Relaxed structures from a DFT study of an O vacancy holding one H in amorphous In-Ga oxide (In:Ga = 2:1)

They can include metastable forms and reference structures, such as a clean host or a free molecule. Learned potentials proposed many of the starting structures, and made any amorphous part.

A periodic cell (Ga24HIn48O107, charge +1), relaxed in r2SCAN:
180
Lattice="13.2038 0 0 0 13.2038 0 0 0 13.2038" pbc="T T T"
In 2.335 1.493 0.07
In 4.032 5.534 0.056
O 8.314 7.476 0.102
In 7.215 9.159 0.127
O 12.001 0.481 0.23
O 0.24 5.562 0.182
In 7.44 5.55 0.222
In 5.398 2.458 0.37
O 8.85 0.779 0.564
O 10.344 5.798 0.635
Ga 4.672 10.898 0.572
Ga 12.25 2.225 0.702
O 2.881 10.389 0.718
O 5.692 4.418 0.798
In 12.46 10.193 0.847
In 10.227 7.801 0.87
O 8.361 3.803 0.98
O 12.18 8.209 1.244
Ga 1.892 11.89 1.214
In 10.354 12.618 1.153
O 3.442 2.732 1.321
Ga 2.836 8.626 1.291
O 6.139 0.954 1.623
In 0.033 6.529 1.939
O 6.618 6.513 2.04
O 2.633 0.163 2.065
In 10.053 4.346 2.099
O 3.746 5.366 2.134
O 10.996 10.864 2.237
O 0.571 11.156 2.217
O 7.281 9.316 2.276
O 11.907 2.953 2.402
O 5.054 11.183 2.361
O 1.451 8.074 2.463
O 8.624 12.32 2.538
O 4.098 8.389 2.624
In 8.002 1.075 2.693
Ga 2.759 3.746 2.723
Ga 5.579 5.155 2.738
O 11.286 0.305 2.908
O 9.607 8.208 2.879
In 4.758 13.131 2.907
O 11.74 5.513 2.994
Ga 7.907 7.395 3.015
In 9.047 10.357 2.973
O 1.445 5.222 3.175
O 1.387 2.546 3.329
O 9.333 2.542 3.39
O 8.865 5.699 3.461
O 6.665 3.95 3.63
In 3.012 6.818 3.579
In 12.416 12.006 3.646
Ga 11.017 1.88 3.708
In 5.557 9.539 3.673
Ga 2.01 0.897 3.765
In 13.136 3.987 4.045
O 6.354 0.609 4.226
O 3.881 3.254 4.186
In 0.846 9.167 4.207
O 4.732 5.885 4.411
O 3.518 0.192 4.595
In 10.658 6.48 4.551
O 7.039 8.011 4.585
In 5.771 2.518 4.849
O 0.744 13.168 4.752
Ga 8.068 4.541 4.852
O 12.579 10.427 4.87
O 12.34 7.879 4.971
O 9.704 10.399 4.968
O 6.706 10.916 4.978
O 2.408 10.271 5.061
O 11.971 2.407 5.208
O 1.969 7.596 5.238
H 11.385 12.883 5.359
O 12.231 5.208 5.518
Ga 5.71 6.914 5.634
O 4.787 8.558 5.573
Ga 11.211 9.295 5.586
Ga 6.908 12.642 5.624
O 9.623 4.992 5.793
O 8.552 0.295 5.864
O 7.59 2.953 5.87
In 3.575 4.412 5.906
In 7.953 9.441 5.926
O 9.794 7.929 6.008
O 1.549 4.546 6.094
O 7.127 5.739 6.114
In 2.462 12.13 6.125
In 0.457 6.506 6.251
Ga 3.184 9.064 6.334
In 10.035 12.104 6.422
In 12.713 0.72 6.47
O 4.909 2.896 6.789
In 11.118 3.912 6.831
O 4.682 5.836 7.003
Ga 8.412 1.815 7.131
O 11.221 10.235 7.211
O 6.019 13.13 7.207
O 8.472 11.034 7.334
O 3.075 0.532 7.416
In 8.849 6.551 7.404
O 3.345 10.641 7.418
O 0.751 12.348 7.472
O 10.182 2.223 7.555
Ga 4.721 1.195 7.66
O 0.618 1.964 7.696
Ga 1.105 3.735 7.792
In 6.236 4.474 7.769
O 2.737 7.974 7.792
O 7.698 8.435 7.775
O 11.332 12.97 7.937
O 12.709 4.502 8.113
O 0.006 7.273 8.106
O 10.165 5.127 8.347
O 7.524 3.041 8.52
In 9.691 9.582 8.524
O 2.641 4.323 8.617
In 12.543 11.276 8.629
O 8.359 0.548 8.661
In 3.713 6.303 8.801
In 7.239 11.934 8.84
O 7.485 5.802 8.893
In 1.59 0.489 8.963
Ga 1.361 8.172 9.008
O 5.742 10.433 9.091
Ga 3.919 10.693 9.124
O 10.141 7.685 9.187
In 11.843 6.053 9.292
In 10.395 1.108 9.384
Ga 6.778 8.864 9.386
O 4.939 1.69 9.465
O 0.621 9.752 9.562
O 5.082 4.837 9.686
O 5.26 7.652 9.664
In 8.855 4.441 9.848
O 8.254 10.312 9.932
O 11.119 10.379 9.942
O 3.119 12.313 9.913
In 7.148 1.707 10.075
In 3.599 3.333 10.294
O 2.373 7.129 10.259
O 1.83 2.049 10.361
O 0.135 12.392 10.405
Ga 6.374 6.151 10.526
O 12.096 1.538 10.634
O 9.183 2.515 10.605
O 3.255 9.85 10.631
O 6.599 12.889 10.666
O 7.579 7.814 10.761
O 13.017 4.467 10.868
O 12.75 7.069 10.927
Ga 9.387 7.463 10.93
In 4.551 0.105 11.025
O 10.193 5.76 10.982
O 10.161 12.942 10.983
Ga 0.227 2.695 11.058
In 12.289 9.05 11.068
In 1.643 11.11 11.223
O 7.482 4.884 11.441
In 9.638 10.928 11.433
In 4.135 8.189 11.482
In 1.272 5.966 11.635
Ga 11.945 13.067 11.628
O 2.88 4.613 11.832
O 4.025 1.864 12.033
O 10.318 8.716 12.013
O 6.914 1.846 12.199
O 5.44 6.614 12.162
In 11.629 5.113 12.388
O 0.485 9.831 12.411
In 8.982 2.566 12.667
O 11.278 11.381 12.735
O 1.871 12.676 12.757
O 0.595 2.528 12.937
O 5.274 9.451 12.857
O 8.127 11.043 12.945
O 5.055 12.457 12.925
In 7.155 12.94 12.885
O 10.96 3.224 13.067
O 2.87 7.419 13.101

A periodic cell (Ga24HIn48O107, charge +1), relaxed in HSE06:
180
Lattice="13.2038 0 0 0 13.2038 0 0 0 13.2038" pbc="T T T"
In 2.325 1.504 0.067
O 0.229 5.608 0.141
In 4.027 5.553 0.067
O 8.305 7.492 0.117
O 11.96 0.487 0.202
In 7.404 5.575 0.206
In 7.222 9.178 0.167
In 5.381 2.461 0.38
O 8.819 0.761 0.537
O 10.396 5.805 0.642
Ga 4.683 10.915 0.588
Ga 12.222 2.22 0.681
O 5.68 4.42 0.797
In 10.228 7.796 0.85
In 12.447 10.201 0.833
O 2.895 10.405 0.752
O 8.37 3.856 0.946
In 10.344 12.621 1.148
O 12.172 8.224 1.232
Ga 1.894 11.907 1.202
O 3.411 2.751 1.304
Ga 2.84 8.643 1.322
O 6.09 1.011 1.686
In 0.02 6.537 1.91
O 2.626 0.172 2.071
In 10.037 4.366 2.094
O 3.755 5.373 2.143
O 6.632 6.511 2.053
O 10.978 10.867 2.212
O 0.538 11.208 2.16
O 7.276 9.346 2.296
O 11.888 2.952 2.384
O 5.051 11.199 2.381
O 1.44 8.069 2.477
O 8.636 12.316 2.538
In 7.974 1.041 2.675
Ga 2.759 3.737 2.73
Ga 5.58 5.164 2.745
O 4.081 8.406 2.671
O 9.593 8.22 2.838
O 11.306 0.295 2.885
In 4.742 13.135 2.938
O 11.749 5.52 2.991
Ga 7.918 7.396 3.026
In 9.06 10.355 2.973
O 1.44 5.196 3.147
O 9.321 2.5 3.323
O 1.397 2.538 3.37
O 8.889 5.704 3.481
In 3.001 6.806 3.573
In 12.412 11.988 3.628
Ga 10.999 1.86 3.684
O 6.67 3.987 3.657
In 5.564 9.546 3.684
Ga 1.981 0.868 3.773
In 13.116 3.967 3.993
O 3.915 3.257 4.172
O 6.336 0.606 4.255
In 0.836 9.104 4.263
O 4.721 5.895 4.423
O 3.475 0.143 4.6
In 10.684 6.449 4.576
O 7.039 8.015 4.588
In 5.807 2.531 4.849
O 12.538 10.369 4.79
O 0.71 13.15 4.753
Ga 8.07 4.566 4.877
O 12.333 7.843 5.023
O 9.68 10.38 4.97
O 6.686 10.915 5.012
O 2.35 10.239 5.139
O 11.942 2.377 5.19
O 1.964 7.542 5.235
H 11.371 12.856 5.34
O 12.262 5.15 5.502
Ga 5.708 6.917 5.641
O 4.796 8.563 5.592
Ga 11.192 9.275 5.588
Ga 6.899 12.643 5.648
O 9.64 4.995 5.805
O 8.544 0.284 5.892
O 7.62 2.951 5.858
In 3.609 4.42 5.877
In 7.942 9.446 5.932
O 9.789 7.912 5.998
O 1.607 4.556 6.141
O 7.128 5.748 6.13
In 2.469 12.115 6.156
In 0.471 6.455 6.253
Ga 3.208 9.07 6.373
In 10.037 12.098 6.412
In 12.719 0.72 6.463
O 4.925 2.898 6.778
In 11.122 3.902 6.834
O 4.685 5.825 7.016
Ga 8.413 1.817 7.137
O 11.226 10.238 7.199
O 6.021 13.135 7.231
O 8.486 11.034 7.34
O 3.091 0.524 7.427
In 8.855 6.561 7.415
O 3.387 10.649 7.439
O 0.759 12.353 7.482
O 10.175 2.236 7.576
Ga 4.728 1.207 7.67
O 0.636 1.961 7.679
Ga 1.12 3.733 7.806
In 6.23 4.486 7.791
O 2.742 7.972 7.804
O 7.699 8.442 7.77
O 11.339 12.974 7.915
O 12.711 4.492 8.102
O 0.025 7.244 8.087
O 10.167 5.126 8.349
O 7.509 3.042 8.515
In 9.703 9.591 8.517
In 12.546 11.282 8.627
O 8.353 0.558 8.674
O 2.609 4.347 8.694
In 3.716 6.306 8.812
In 7.257 11.936 8.843
O 7.496 5.796 8.89
In 1.605 0.496 8.954
Ga 1.353 8.153 9.011
O 5.764 10.441 9.116
Ga 3.942 10.704 9.15
O 10.136 7.687 9.153
In 11.846 6.051 9.267
In 10.384 1.104 9.378
Ga 6.789 8.865 9.385
O 4.932 1.709 9.475
O 0.628 9.747 9.545
O 5.081 4.848 9.691
O 5.263 7.661 9.683
In 8.859 4.445 9.849
O 8.278 10.318 9.922
O 11.137 10.362 9.931
O 3.136 12.322 9.927
In 7.14 1.722 10.072
In 3.591 3.344 10.311
O 2.384 7.133 10.268
O 1.823 2.045 10.354
O 0.136 12.386 10.403
Ga 6.378 6.164 10.524
O 12.084 1.528 10.617
O 9.16 2.521 10.614
O 6.588 12.907 10.649
O 7.597 7.808 10.74
O 3.269 9.867 10.655
O 13.012 4.451 10.869
O 12.784 7.079 10.857
Ga 9.403 7.464 10.897
O 10.164 12.916 10.945
In 4.549 0.123 11.037
Ga 0.216 2.676 11.048
O 10.212 5.767 10.967
In 12.308 9.044 11.054
In 1.643 11.117 11.212
O 7.493 4.91 11.434
In 9.656 10.908 11.423
In 4.146 8.204 11.503
In 1.266 5.936 11.591
Ga 11.931 13.058 11.61
O 2.889 4.628 11.847
O 4.016 1.868 12.042
O 10.337 8.697 11.99
O 6.892 1.847 12.199
O 5.442 6.615 12.168
In 11.624 5.095 12.376
O 0.469 9.859 12.394
In 8.955 2.571 12.674
O 11.261 11.383 12.731
O 1.904 12.687 12.746
In 7.174 12.925 12.812
O 0.576 2.506 12.927
O 5.29 9.464 12.884
O 8.13 11.035 12.914
O 5.095 12.458 12.922
O 10.94 3.22 13.045
O 2.912 7.449 13.131

A periodic cell (Ga24In48O108), relaxed in r2SCAN:
180
Lattice="13.2038 0 0 0 13.2038 0 0 0 13.2038" pbc="T T T"
O 12.068 0.404 0.064
In 2.37 1.5 0.075
O 10.985 3.022 0.073
In 4.061 5.531 0.056
O 0.064 5.646 0.114
In 7.253 9.096 0.11
In 7.636 5.428 0.342
O 8.378 7.457 0.259
In 5.47 2.471 0.364
O 8.864 0.639 0.462
O 9.939 5.48 0.484
Ga 4.694 10.86 0.562
O 2.904 10.364 0.725
O 5.745 4.438 0.784
In 12.434 10.178 0.873
Ga 12.285 2.014 1.011
In 10.311 7.456 1.074
O 12.195 8.178 1.108
In 10.453 12.634 1.102
O 8.29 3.454 1.155
Ga 1.904 11.874 1.172
O 3.53 2.699 1.333
Ga 2.837 8.617 1.317
O 6.185 0.904 1.562
In 0.074 6.524 1.944
O 2.687 0.125 2.042
O 6.609 6.516 2.033
O 3.755 5.351 2.142
In 10.062 4.192 2.198
O 0.585 11.169 2.192
O 7.292 9.354 2.292
O 11.044 10.941 2.291
O 5.083 11.167 2.348
O 11.782 0.63 2.504
O 1.442 8.081 2.49
In 8.045 1.177 2.582
O 11.953 3.157 2.585
O 11.411 5.965 2.635
Ga 2.814 3.717 2.704
O 4.09 8.376 2.661
O 8.858 12.467 2.667
Ga 5.581 5.173 2.75
In 9.062 10.422 2.944
In 4.809 13.121 2.874
Ga 7.858 7.465 2.994
O 9.589 8.23 2.95
O 1.423 5.197 3.124
O 1.464 2.475 3.257
O 8.797 5.679 3.441
O 9.463 2.413 3.492
O 6.65 3.962 3.646
In 2.991 6.808 3.606
In 12.44 12.109 3.615
Ga 2.093 0.842 3.749
In 5.53 9.554 3.703
Ga 11.095 1.662 3.92
In 0.094 3.853 4.146
O 6.373 0.645 4.188
O 3.881 3.252 4.209
In 0.811 9.173 4.245
O 4.718 5.887 4.43
In 10.583 6.581 4.474
O 3.596 0.151 4.589
O 6.988 8.034 4.59
O 12.565 10.486 4.84
O 0.846 13.16 4.776
In 5.78 2.522 4.865
Ga 8.03 4.614 4.881
O 12.294 7.929 4.949
O 11.236 0.018 5.022
O 9.666 10.426 4.953
O 6.666 10.939 4.989
O 2.381 10.238 5.107
O 12.097 2.49 5.319
O 12.182 5.247 5.253
O 1.915 7.541 5.258
O 4.732 8.553 5.618
Ga 11.195 9.357 5.556
Ga 6.848 12.676 5.617
Ga 5.674 6.935 5.657
O 9.604 5.094 5.798
O 8.453 0.336 5.933
O 7.576 3.029 5.903
In 3.562 4.399 5.934
In 7.943 9.458 5.924
O 1.514 4.446 6.022
O 9.758 7.981 6.02
In 2.453 12.128 6.134
O 7.096 5.783 6.154
In 0.347 6.471 6.228
Ga 3.126 9.04 6.402
In 9.993 12.16 6.355
In 12.719 0.712 6.472
In 11.11 3.958 6.742
O 4.909 2.904 6.805
O 4.652 5.832 7.023
Ga 8.394 1.853 7.137
O 11.203 10.268 7.186
O 5.951 13.124 7.213
O 8.465 11.048 7.325
O 3.013 0.59 7.401
In 8.846 6.58 7.424
O 3.339 10.644 7.434
O 10.165 2.277 7.537
O 0.742 12.358 7.476
Ga 4.676 1.203 7.669
O 0.53 1.987 7.805
Ga 1.08 3.727 7.783
In 6.227 4.495 7.802
O 7.678 8.449 7.786
O 12.757 4.709 7.911
O 2.653 7.967 7.862
O 11.308 12.96 7.889
O 13.086 7.406 7.986
O 10.17 5.105 8.335
In 9.688 9.595 8.497
O 7.521 3.067 8.551
O 2.613 4.319 8.608
In 12.537 11.249 8.598
O 8.337 0.576 8.678
In 3.722 6.341 8.821
In 7.228 11.943 8.817
O 7.496 5.81 8.941
In 1.552 0.503 8.993
Ga 1.222 8.089 9.104
O 5.742 10.44 9.093
Ga 3.919 10.688 9.135
In 11.811 6.125 9.237
O 10.082 7.668 9.153
In 10.392 1.115 9.332
Ga 6.793 8.877 9.416
O 4.91 1.701 9.468
O 0.644 9.783 9.581
O 5.074 4.84 9.716
O 5.293 7.665 9.669
In 8.881 4.445 9.863
O 8.246 10.31 9.92
O 11.12 10.349 9.923
O 3.106 12.324 9.885
In 7.132 1.714 10.075
In 3.577 3.34 10.313
O 2.428 7.101 10.312
O 0.141 12.402 10.357
O 1.829 2.024 10.465
O 12.097 1.564 10.578
O 9.227 2.529 10.622
Ga 6.399 6.163 10.581
O 13.008 7.211 10.624
O 6.566 12.887 10.642
O 3.299 9.888 10.68
O 7.601 7.832 10.838
O 12.985 4.417 10.897
Ga 9.417 7.45 10.939
O 10.183 12.894 10.899
In 4.516 0.102 11.027
O 10.325 5.771 10.951
In 12.282 9.078 11.134
Ga 0.221 2.647 11.188
In 1.638 11.107 11.195
In 9.633 10.883 11.429
O 7.559 4.926 11.502
In 4.11 8.183 11.492
Ga 11.951 13.078 11.517
In 1.237 5.935 11.635
O 2.837 4.576 11.895
O 4.068 1.876 12.044
O 10.357 8.641 12.002
O 5.396 6.623 12.134
O 6.943 1.835 12.174
In 11.536 4.869 12.443
O 0.5 9.87 12.436
In 9.025 2.466 12.683
O 11.222 11.281 12.739
O 1.945 12.674 12.72
In 7.137 12.888 12.824
O 5.298 9.398 12.884
O 8.103 10.999 12.933
O 5.049 12.417 12.901
O 0.568 2.483 13.09
O 2.852 7.39 13.147

A periodic cell (Ga24In48O108), relaxed in HSE06:
180
Lattice="13.2038 0 0 0 13.2038 0 0 0 13.2038" pbc="T T T"
O 12.011 0.314 0.006
In 2.341 1.497 0.105
In 4.065 5.559 0.062
O 0.115 5.698 0.134
O 8.293 7.477 0.143
In 7.198 9.147 0.184
In 7.569 5.483 0.29
In 5.411 2.472 0.386
O 8.817 0.66 0.501
O 10.169 5.641 0.608
Ga 4.666 10.9 0.57
O 2.887 10.391 0.744
O 5.724 4.434 0.785
In 10.242 7.672 0.824
Ga 12.204 1.955 0.902
In 12.415 10.179 0.92
O 8.358 3.661 1.041
In 10.39 12.582 1.119
O 12.148 8.193 1.236
Ga 1.872 11.888 1.188
O 3.465 2.73 1.343
Ga 2.861 8.638 1.317
O 6.129 0.953 1.628
In 0.051 6.563 1.954
O 2.625 0.159 2.05
O 3.765 5.374 2.142
O 6.657 6.5 2.051
In 10.054 4.23 2.185
O 0.58 11.156 2.213
O 7.305 9.358 2.315
O 11.069 10.932 2.386
O 5.069 11.192 2.358
O 11.724 0.54 2.462
O 11.86 3.029 2.468
O 1.456 8.101 2.477
O 8.784 12.344 2.615
In 7.995 1.026 2.658
Ga 2.77 3.75 2.735
O 4.108 8.402 2.664
Ga 5.586 5.176 2.751
O 9.614 8.194 2.82
O 11.711 5.605 2.949
In 4.75 13.13 2.902
Ga 7.923 7.407 3.026
In 9.119 10.343 2.972
O 1.44 5.228 3.16
O 1.409 2.558 3.332
O 9.403 2.338 3.399
O 8.877 5.677 3.477
In 3.011 6.828 3.583
In 12.425 12.092 3.642
O 6.662 3.987 3.661
In 5.565 9.558 3.697
Ga 2.029 0.906 3.759
Ga 11.058 1.634 3.846
In 13.078 3.991 3.978
O 6.337 0.618 4.225
O 3.906 3.281 4.192
In 0.852 9.219 4.221
O 4.725 5.913 4.426
O 3.537 0.197 4.577
In 10.676 6.5 4.553
O 7.036 8.026 4.589
O 0.813 13.17 4.767
In 5.791 2.531 4.851
Ga 8.053 4.597 4.897
O 12.348 7.922 4.935
O 12.596 10.476 4.877
O 11.22 0.017 5.022
O 9.683 10.381 4.979
O 6.665 10.921 5.02
O 2.414 10.272 5.105
O 12.032 2.522 5.219
O 1.979 7.62 5.22
O 12.256 5.244 5.489
O 4.782 8.565 5.623
Ga 11.233 9.328 5.574
Ga 6.838 12.654 5.647
Ga 5.703 6.934 5.655
O 9.635 5.024 5.805
O 8.448 0.306 5.937
O 7.582 2.996 5.879
In 3.598 4.428 5.898
In 7.955 9.455 5.931
O 9.807 7.926 5.995
O 7.121 5.773 6.147
In 2.446 12.133 6.133
O 1.603 4.614 6.163
In 0.479 6.532 6.204
In 12.717 0.75 6.425
Ga 3.167 9.055 6.392
In 10.001 12.15 6.36
O 4.912 2.905 6.787
In 11.138 3.923 6.801
O 4.682 5.829 7.026
Ga 8.379 1.836 7.131
O 11.218 10.238 7.207
O 5.967 13.127 7.239
O 8.483 11.042 7.334
O 3.069 0.532 7.413
In 8.872 6.562 7.414
O 3.341 10.642 7.446
O 10.141 2.261 7.545
O 0.739 12.369 7.465
Ga 4.697 1.217 7.678
O 0.655 1.978 7.663
Ga 1.109 3.756 7.807
In 6.226 4.495 7.807
O 2.656 7.956 7.835
O 7.707 8.442 7.766
O 11.316 12.964 7.868
O 13.159 7.266 8.02
O 12.69 4.468 8.139
O 10.159 5.111 8.345
O 7.491 3.038 8.532
In 9.703 9.592 8.512
In 12.541 11.264 8.587
O 8.328 0.56 8.688
O 2.599 4.355 8.713
In 3.713 6.328 8.812
In 7.229 11.935 8.824
In 1.577 0.518 8.941
O 7.509 5.783 8.91
O 10.125 7.666 9.128
Ga 1.242 8.082 9.098
O 5.749 10.435 9.096
Ga 3.922 10.7 9.144
In 10.36 1.107 9.309
In 11.847 6.05 9.262
Ga 6.788 8.86 9.377
O 4.902 1.722 9.481
O 0.63 9.769 9.564
O 5.084 4.851 9.713
O 5.278 7.669 9.658
In 8.879 4.424 9.852
O 8.264 10.318 9.908
O 11.122 10.364 9.944
O 3.112 12.329 9.904
In 7.117 1.714 10.078
In 3.573 3.361 10.335
O 2.438 7.12 10.31
O 0.158 12.42 10.331
O 1.82 2.04 10.405
O 12.107 1.62 10.487
O 9.169 2.502 10.62
Ga 6.398 6.168 10.55
O 13.001 7.204 10.642
O 6.545 12.906 10.635
O 7.616 7.798 10.734
O 3.284 9.896 10.684
Ga 9.415 7.402 10.868
O 10.247 12.886 10.885
In 4.503 0.131 11.03
O 13.019 4.454 10.96
O 10.319 5.728 10.956
Ga 0.235 2.683 11.141
In 12.282 9.069 11.097
In 1.63 11.122 11.198
In 9.606 10.92 11.415
Ga 12.002 13.191 11.424
O 7.563 4.946 11.473
In 4.122 8.194 11.481
In 1.26 5.959 11.641
O 2.855 4.605 11.909
O 10.385 8.541 11.971
O 4.024 1.878 12.063
O 5.408 6.631 12.127
O 6.899 1.841 12.194
O 0.402 9.956 12.422
In 11.575 4.907 12.473
In 8.987 2.477 12.687
O 1.92 12.676 12.734
In 7.109 12.91 12.815
O 5.258 9.416 12.917
O 8.005 11.012 12.854
O 10.964 11.094 12.935
O 5.035 12.449 12.905
O 0.526 2.408 13.036
O 10.976 3.012 13.134
O 2.885 7.425 13.142

A periodic cell (Ga24In48O108), relaxed in r2SCAN:
180
Lattice="13.2038 0 0 0 13.2038 0 0 0 13.2038" pbc="T T T"
O 12.054 0.311 0.039
In 2.35 1.487 0.111
In 4.067 5.53 0.063
O 8.303 7.443 0.132
O 0.109 5.653 0.174
In 7.19 9.105 0.155
In 7.609 5.437 0.323
In 5.434 2.458 0.391
O 8.843 0.642 0.518
O 10.101 5.599 0.619
Ga 4.662 10.876 0.571
O 2.879 10.369 0.728
O 5.736 4.423 0.796
Ga 12.238 1.95 0.944
In 10.236 7.644 0.856
In 12.434 10.156 0.932
O 8.337 3.571 1.095
In 10.413 12.57 1.128
O 12.151 8.164 1.234
Ga 1.875 11.866 1.209
Ga 2.854 8.614 1.298
O 3.496 2.698 1.372
O 6.164 0.901 1.595
In 0.055 6.547 1.988
O 6.643 6.492 2.045
O 2.629 0.14 2.064
O 3.756 5.355 2.145
In 10.059 4.191 2.215
O 7.303 9.322 2.306
O 0.61 11.102 2.268
O 11.078 10.905 2.391
O 5.073 11.171 2.355
O 11.738 0.534 2.486
O 11.889 3.017 2.513
O 1.46 8.096 2.471
O 4.119 8.377 2.634
In 8.018 1.061 2.664
Ga 2.772 3.743 2.738
O 8.812 12.361 2.656
Ga 5.586 5.159 2.755
O 11.685 5.594 2.947
O 9.621 8.171 2.863
In 4.761 13.121 2.891
Ga 7.907 7.398 3.027
In 9.099 10.341 2.972
O 1.443 5.238 3.189
O 1.401 2.55 3.308
O 9.423 2.362 3.465
O 8.847 5.662 3.472
In 3.018 6.826 3.596
O 6.656 3.946 3.651
In 5.55 9.544 3.703
In 12.431 12.09 3.661
Ga 2.049 0.916 3.768
Ga 11.083 1.638 3.876
In 13.101 3.997 4.032
O 6.355 0.61 4.209
O 3.874 3.268 4.216
In 0.863 9.264 4.181
O 4.737 5.895 4.426
In 10.648 6.515 4.54
O 3.571 0.23 4.591
O 7.03 8.012 4.597
O 0.834 13.175 4.778
In 5.759 2.506 4.861
Ga 8.045 4.57 4.893
O 12.351 7.939 4.896
O 12.624 10.506 4.94
O 11.225 0.022 5.04
O 9.7 10.381 4.979
O 6.681 10.912 5.002
O 2.465 10.288 5.054
O 1.979 7.65 5.228
O 12.058 2.525 5.257
O 12.226 5.277 5.504
O 4.771 8.553 5.622
Ga 11.247 9.331 5.575
Ga 6.847 12.644 5.635
Ga 5.702 6.923 5.663
O 9.62 5.011 5.807
O 8.454 0.305 5.928
O 7.556 2.988 5.902
In 3.567 4.412 5.934
In 7.964 9.438 5.933
O 9.807 7.929 6.015
O 1.55 4.593 6.13
O 7.119 5.758 6.149
In 2.449 12.134 6.125
In 0.462 6.564 6.21
Ga 3.144 9.039 6.375
In 10.002 12.141 6.372
In 12.718 0.74 6.45
O 4.899 2.894 6.809
In 11.135 3.922 6.81
O 4.678 5.83 7.026
Ga 8.38 1.823 7.136
O 11.214 10.224 7.218
O 5.962 13.108 7.228
O 8.474 11.028 7.337
O 3.055 0.534 7.416
In 8.866 6.547 7.423
O 3.306 10.622 7.441
O 10.148 2.239 7.539
O 0.74 12.357 7.472
Ga 4.693 1.198 7.68
O 0.639 1.972 7.701
Ga 1.097 3.749 7.807
In 6.231 4.475 7.801
O 2.636 7.942 7.833
O 7.698 8.425 7.779
O 11.316 12.949 7.894
O 13.125 7.291 8.035
O 12.691 4.476 8.153
O 10.156 5.097 8.358
O 7.509 3.031 8.548
In 9.693 9.574 8.523
In 12.542 11.246 8.597
O 8.331 0.543 8.686
O 2.627 4.324 8.661
In 3.709 6.318 8.813
In 7.217 11.922 8.826
O 7.497 5.78 8.93
In 1.567 0.504 8.967
Ga 1.233 8.077 9.111
O 5.73 10.419 9.083
Ga 3.903 10.681 9.135
O 10.113 7.65 9.166
In 10.37 1.099 9.325
In 11.839 6.045 9.294
Ga 6.776 8.85 9.389
O 4.91 1.694 9.484
O 0.629 9.765 9.587
O 5.082 4.831 9.724
O 5.272 7.653 9.653
In 8.874 4.411 9.868
O 8.242 10.3 9.926
O 3.098 12.314 9.902
O 11.108 10.363 9.955
In 7.124 1.692 10.089
In 3.58 3.342 10.336
O 2.429 7.102 10.312
O 1.825 2.029 10.436
O 0.151 12.404 10.352
O 12.113 1.606 10.52
O 9.194 2.486 10.626
Ga 6.394 6.145 10.566
O 12.995 7.202 10.677
O 3.28 9.878 10.681
O 6.555 12.874 10.657
O 7.591 7.797 10.77
Ga 9.394 7.398 10.91
O 10.228 12.894 10.924
In 4.505 0.105 11.033
O 13.007 4.454 10.966
O 10.305 5.724 10.988
In 12.27 9.073 11.124
Ga 0.237 2.683 11.165
In 1.633 11.106 11.219
In 9.598 10.91 11.435
O 7.553 4.91 11.494
In 4.111 8.172 11.474
Ga 11.998 13.166 11.458
In 1.257 5.968 11.684
O 2.839 4.576 11.915
O 10.361 8.56 12.002
O 4.039 1.868 12.066
O 5.406 6.621 12.136
O 6.919 1.824 12.2
In 11.564 4.891 12.499
O 0.444 9.897 12.454
In 9.006 2.451 12.693
O 1.907 12.66 12.753
O 5.244 9.395 12.903
O 8.027 10.994 12.909
O 11.042 11.118 12.897
O 5.014 12.436 12.919
In 7.106 12.895 12.861
O 0.54 2.434 13.064
O 2.849 7.387 13.129
O 10.983 2.998 13.19
